Relaxed crystal structures

Ca8SnN2 (Immm), relaxed in optB86b-vdW:
{"group": "Immm", "cell": {"a": 4.889, "b": 10.537, "c": 11.679}, "sites": [["Ca", "4g", 0, 0.3182, 0], ["Ca", "4i", 0, 0, 0.359], ["Ca", "8l", 0, 0.3345, 0.3606], ["Sn", "2a", 0, 0, 0], ["N", "4h", 0, 0.1699, 0.5]]}

TaBSe (R-3m), relaxed in optB86b-vdW:
{"group": "R-3m", "cell": {"a": 3.242, "c": 29.721}, "sites": [["Ta", "6c", 0, 0, 0.0523], ["B", "6c", 0, 0, 0.3337], ["Se", "6c", 0, 0, 0.2205]]}

Ba2Zn (I4/mmm), relaxed in optB86b-vdW:
{"group": "I4/mmm", "cell": {"a": 4.091, "c": 14.685}, "sites": [["Ba", "4e", 0, 0, 0.3714], ["Zn", "2a", 0, 0, 0]]}

TiTaSe (P4/nmm), relaxed in optB86b-vdW:
{"group": "P4/nmm", "origin": 2, "cell": {"a": 3.347, "c": 9.799}, "sites": [["Ti", "2c", 0.25, 0.25, 0.2504], ["Ta", "2c", 0.25, 0.25, 0.9226], ["Se", "2c", 0.25, 0.25, 0.6404]]}

TiSeS (P3m1), relaxed in optB86b-vdW:
{"group": "P3m1", "cell": {"a": 3.448, "c": 5.891}, "sites": [["Ti", "1a", 0, 0, 0], ["Se", "1b", "1/3", "2/3", 0.2754], ["S", "1c", "2/3", "1/3", 0.7706]]}

LaBeN (Cmcm), relaxed in optB86b-vdW:
{"group": "Cmcm", "cell": {"a": 3.736, "b": 13.703, "c": 3.791}, "sites": [["La", "4c", 0, 0.1547, 0.25], ["Be", "4c", 0, 0.4517, 0.25], ["N", "4c", 0, 0.3357, 0.25]]}
